Relaxed structures from a DFT study of CO2 adsorbed on Al-terminated θ-CuAl2(001)

They can include metastable forms and reference structures, such as a clean host or a free molecule. Learned potentials proposed many of the starting structures, and made any amorphous part.

A slab (Al64CCu24O2), relaxed in rev-vdW-DF2 with the first 48 atoms held:
91
Lattice="12.0884 0 0 0 12.0884 0 0 0 22.5" pbc="T T F"
Al 3.979 0.957 6
Al 10.023 0.957 6
Al 0.957 2.065 6
Al 7.001 2.065 6
Al 5.088 3.979 6
Al 11.132 3.979 6
Al 2.065 5.088 6
Al 8.11 5.088 6
Al 3.979 7.001 6
Al 10.023 7.001 6
Al 0.957 8.11 6
Al 7.001 8.11 6
Al 5.088 10.023 6
Al 11.132 10.023 6
Al 2.065 11.132 6
Al 8.11 11.132 6
Cu 0 0 7.218
Cu 6.044 0 7.218
Cu 3.022 3.022 7.218
Cu 9.066 3.022 7.218
Cu 0 6.044 7.218
Cu 6.044 6.044 7.218
Cu 3.022 9.066 7.218
Cu 9.066 9.066 7.218
Al 2.065 0.957 8.435
Al 8.11 0.957 8.435
Al 5.088 2.065 8.435
Al 11.132 2.065 8.435
Al 0.957 3.979 8.435
Al 7.001 3.979 8.435
Al 3.979 5.088 8.435
Al 10.023 5.088 8.435
Al 2.065 7.001 8.435
Al 8.11 7.001 8.435
Al 5.088 8.11 8.435
Al 11.132 8.11 8.435
Al 0.957 10.023 8.435
Al 7.001 10.023 8.435
Al 3.979 11.132 8.435
Al 10.023 11.132 8.435
Cu 0 0 9.653
Cu 6.044 0 9.653
Cu 3.022 3.022 9.653
Cu 9.066 3.022 9.653
Cu 0 6.044 9.653
Cu 6.044 6.044 9.653
Cu 3.022 9.066 9.653
Cu 9.066 9.066 9.653
Al 3.985 0.933 10.825
Al 10.013 0.961 10.816
Al 0.935 2.087 10.809
Al 6.997 2.07 10.808
Al 5.114 3.956 10.787
Al 2.061 5.098 10.816
Al 8.1 5.12 10.794
Al 3.975 7.003 10.779
Al 9.99 7.011 10.794
Al 0.952 8.114 10.808
Al 11.155 9.996 10.786
Al 2.089 11.125 10.825
Al 8.108 11.135 10.779
Al 11.127 3.984 10.865
Al 6.996 8.115 10.89
Al 5.124 9.986 10.851
Cu 0.032 0.007 12.099
Cu 3.015 2.99 12.099
Cu 9.084 3.1 12.144
Cu 12.01 6.027 12.144
Cu 6.009 6.051 12.105
Cu 9.059 9.101 12.105
Cu 3.06 9.032 12.163
Cu 6.079 12.051 12.163
Al 2.083 0.939 13.117
Al 8.199 1.04 13.1
Al 5.132 2.108 13.098
Al 11.174 2.09 13.116
Al 0.932 3.937 13.116
Al 6.982 3.992 13.123
Al 3.923 4.984 13.087
Al 9.733 5.377 13.066
Al 1.982 6.912 13.1
Al 11.119 8.128 13.123
Al 0.914 9.978 13.098
Al 3.92 11.19 13.08
Al 10.127 11.186 13.087
Al 7.858 7.252 13.394
Al 4.57 7.552 13.44
Al 7.558 10.54 13.441
C 6.671 8.439 14.644
O 5.442 8.112 14.937
O 7.001 9.668 14.938

A slab (Al64CCu24O2), relaxed in rev-vdW-DF2 with the first 48 atoms held:
91
Lattice="12.0884 0 0 0 12.0884 0 0 0 22.5" pbc="T T F"
Al 3.979 0.957 6
Al 10.023 0.957 6
Al 0.957 2.065 6
Al 7.001 2.065 6
Al 5.088 3.979 6
Al 11.132 3.979 6
Al 2.065 5.088 6
Al 8.11 5.088 6
Al 3.979 7.001 6
Al 10.023 7.001 6
Al 0.957 8.11 6
Al 7.001 8.11 6
Al 5.088 10.023 6
Al 11.132 10.023 6
Al 2.065 11.132 6
Al 8.11 11.132 6
Cu 0 0 7.218
Cu 6.044 0 7.218
Cu 3.022 3.022 7.218
Cu 9.066 3.022 7.218
Cu 0 6.044 7.218
Cu 6.044 6.044 7.218
Cu 3.022 9.066 7.218
Cu 9.066 9.066 7.218
Al 2.065 0.957 8.435
Al 8.11 0.957 8.435
Al 5.088 2.065 8.435
Al 11.132 2.065 8.435
Al 0.957 3.979 8.435
Al 7.001 3.979 8.435
Al 3.979 5.088 8.435
Al 10.023 5.088 8.435
Al 2.065 7.001 8.435
Al 8.11 7.001 8.435
Al 5.088 8.11 8.435
Al 11.132 8.11 8.435
Al 0.957 10.023 8.435
Al 7.001 10.023 8.435
Al 3.979 11.132 8.435
Al 10.023 11.132 8.435
Cu 0 0 9.653
Cu 6.044 0 9.653
Cu 3.022 3.022 9.653
Cu 9.066 3.022 9.653
Cu 0 6.044 9.653
Cu 6.044 6.044 9.653
Cu 3.022 9.066 9.653
Cu 9.066 9.066 9.653
Al 3.968 0.939 10.818
Al 10.026 0.932 10.821
Al 0.932 2.065 10.81
Al 7.003 2.072 10.838
Al 5.109 3.959 10.814
Al 11.15 3.968 10.81
Al 2.074 5.098 10.825
Al 8.134 5.101 10.82
Al 3.978 6.988 10.819
Al 10.031 7.008 10.782
Al 6.986 8.127 10.793
Al 5.107 10.011 10.796
Al 2.062 11.125 10.772
Al 8.131 11.146 10.808
Al 0.925 8.152 10.864
Al 11.124 10.012 10.943
Cu 6.063 0.022 12.119
Cu 3.021 3.016 12.118
Cu 9.072 3.009 12.131
Cu 6.056 6.039 12.117
Cu 0.012 6.079 12.148
Cu 3.047 9.059 12.111
Cu 9.041 9.064 12.09
Cu 12.085 12.028 12.155
Al 8.223 0.854 13.082
Al 2.102 0.963 13.091
Al 5.123 2.113 13.102
Al 11.15 2.055 13.121
Al 0.914 3.924 13.094
Al 6.98 3.952 13.113
Al 3.989 5.079 13.121
Al 10.003 5.071 13.102
Al 2.165 6.932 13.066
Al 8.091 6.975 13.092
Al 5.155 8.143 13.101
Al 6.991 10.034 13.12
Al 4.04 11.161 13.103
Al 10.002 11.059 13.341
Al 10.73 7.734 13.354
Al 1.433 10.389 13.364
C 11.44 9.226 14.572
O 0.649 9.372 14.674
O 10.705 10.248 14.869
